Relaxed surfaces of SiAsMn2Co4 (P4/mmm)

Miller indices refer to the conventional cell with roughly a = 4.0 Å, c = 5.7 Å. A slab's termination, or an adsorbate's site, needn't be the most stable one. Unless it was free, the lattice is the bulk crystal's, which may come from another functional.

A (100) slab (3 As, 12 Co, 6 Mn and 3 Si atoms, net moment 34.3 μB), relaxed in r2SCAN with the first 8 atoms held:
24
Lattice="3.9965 0 0 0 5.664 0 0 0 24.2712" pbc="T T F"
Si 0 0 11.136
Co 1.998 1.392 11.136
Mn 0 2.832 11.136
Co 1.998 4.272 11.136
Mn 1.998 0 13.135
Co 0 1.392 13.135
As 1.998 2.832 13.135
Co 0 4.272 13.135
Mn 0 2.832 6.992
Si 0 0 7.243
Co 1.998 1.314 7.153
Co 1.998 4.35 7.153
Co 0 1.412 9.149
As 1.998 2.832 9.056
Co 0 4.252 9.149
Mn 1.998 0 9.168
Co 1.998 1.394 15.12
Mn 0 2.832 15.111
Co 1.998 4.27 15.12
Si 0 0 15.17
Co 0 1.447 17.06
Co 0 4.217 17.06
Mn 1.998 0 17.167
As 1.998 2.832 17.167

A (112) slab (6 As, 24 Co, 12 Mn and 6 Si atoms, net moment 68.3 μB), relaxed in r2SCAN:
48
Lattice="5.6519 0 0 0 8.0015 0 0 0 24.3158" pbc="T T F"
Mn 0 2.03 7.05
As 2.826 2.015 7.071
Mn 0 5.991 7.078
Co 1.481 4.028 7.219
Co 4.171 4.028 7.219
Co 1.497 7.989 7.203
Co 4.155 7.989 7.203
Si 2.826 6.004 7.307
As 0 0.023 9.096
Si 0 4.003 9.106
Mn 2.826 0.021 9.205
Co 1.411 2.03 9.164
Co 4.241 2.03 9.164
Mn 2.826 4.003 9.189
Co 1.392 5.994 9.177
Co 4.26 5.994 9.177
Mn 0 2.01 11.142
Si 2.826 2.014 11.138
Co 1.401 3.997 11.142
Co 4.251 3.997 11.142
Co 1.407 0.031 11.193
Co 4.245 0.031 11.193
Mn 0 6.021 11.18
As 2.826 6.016 11.161
Co 1.419 2 13.123
Co 4.233 2 13.123
Mn 2.826 4.011 13.136
Si 0 0.016 13.178
Mn 2.826 0.021 13.174
As 0 4.016 13.155
Co 1.425 6.035 13.174
Co 4.227 6.035 13.174
Mn 0 2.01 15.111
Co 1.434 4.038 15.139
Co 4.218 4.038 15.139
Mn 0 6.029 15.127
Co 1.415 0 15.152
Co 4.237 0 15.152
As 2.826 2.007 15.22
Si 2.826 6.029 15.209
Si 0 4.028 17.009
Co 1.329 2.043 17.113
Co 4.323 2.043 17.113
Co 1.345 6.004 17.097
Co 4.307 6.004 17.097
As 0 0.015 17.245
Mn 2.826 4.04 17.238
Mn 2.826 0 17.266

A (001) slab (2 As, 8 Co, 4 Mn and 2 Si atoms, net moment 24.4 μB), relaxed in r2SCAN with the first 8 atoms held:
16
Lattice="3.9965 0 0 0 3.9965 0 0 0 24.168" pbc="T T F"
Si 0 0 9.972
Mn 1.998 1.998 9.972
Co 1.998 0 11.364
Co 0 1.998 11.364
Mn 0 0 12.804
As 1.998 1.998 12.804
Co 1.998 0 14.244
Co 0 1.998 14.244
Mn 0 0 7.089
As 1.998 1.998 7.14
Co 1.998 0 8.588
Co 0 1.998 8.588
Si 0 0 15.621
Mn 1.998 1.998 15.656
Co 1.998 0 17.144
Co 0 1.998 17.144

A (113) slab (7 As, 28 Co, 14 Mn and 7 Si atoms, net moment 82.8 μB), relaxed in r2SCAN with the first 20 atoms held:
56
Lattice="5.6519 0 0 2.8259 10.1958 0 0 0 24.8567" pbc="T T F"
Co 4.239 6.695 10.692
Co 7.065 6.695 10.692
Si 2.826 8.643 11.065
Mn 5.652 8.643 11.065
Co 1.413 0.395 11.437
Co 4.239 0.395 11.437
Mn 2.826 2.37 11.85
As 5.652 2.37 11.85
Co 1.413 4.345 12.262
Co 4.239 4.345 12.262
Mn 2.826 6.293 12.635
Si 5.652 6.293 12.635
Co 4.239 8.241 13.007
Co 7.065 8.241 13.007
As 2.826 0.02 13.419
Mn 5.652 0.02 13.419
Co 1.413 1.995 13.832
Co 4.239 1.995 13.832
Si 2.826 3.943 14.204
Mn 5.652 3.943 14.204
Mn 5.652 9.438 7.135
As 2.826 9.517 7.194
Co 1.379 1.221 7.606
Co 4.272 1.221 7.606
Mn 2.826 3.166 7.864
Si 5.652 3.091 8.034
Co 4.335 5.056 8.336
Co 6.968 5.056 8.336
Mn 2.826 7.079 8.543
As 5.652 7.085 8.688
Co 4.245 9.053 9.136
Co 7.059 9.053 9.136
Si 2.826 0.814 9.488
Mn 5.652 0.792 9.525
Co 1.431 2.74 9.904
Co 4.221 2.74 9.904
As 2.826 4.749 10.218
Mn 5.652 4.714 10.318
Co 4.226 5.884 14.596
Co 7.077 5.884 14.596
Mn 5.652 7.855 14.97
As 2.826 7.847 15.069
Co 4.223 9.838 15.364
Co 7.081 9.838 15.364
Mn 2.826 1.631 15.728
Si 5.652 1.567 15.742
Co 1.331 3.471 16.222
Co 4.321 3.471 16.222
As 5.652 5.493 16.581
Mn 2.826 5.465 16.654
Co 4.329 7.542 16.967
Co 6.975 7.542 16.967
Si 5.652 9.546 17.212
Mn 2.826 9.517 17.435
Co 1.509 1.332 17.609
Co 4.143 1.332 17.609
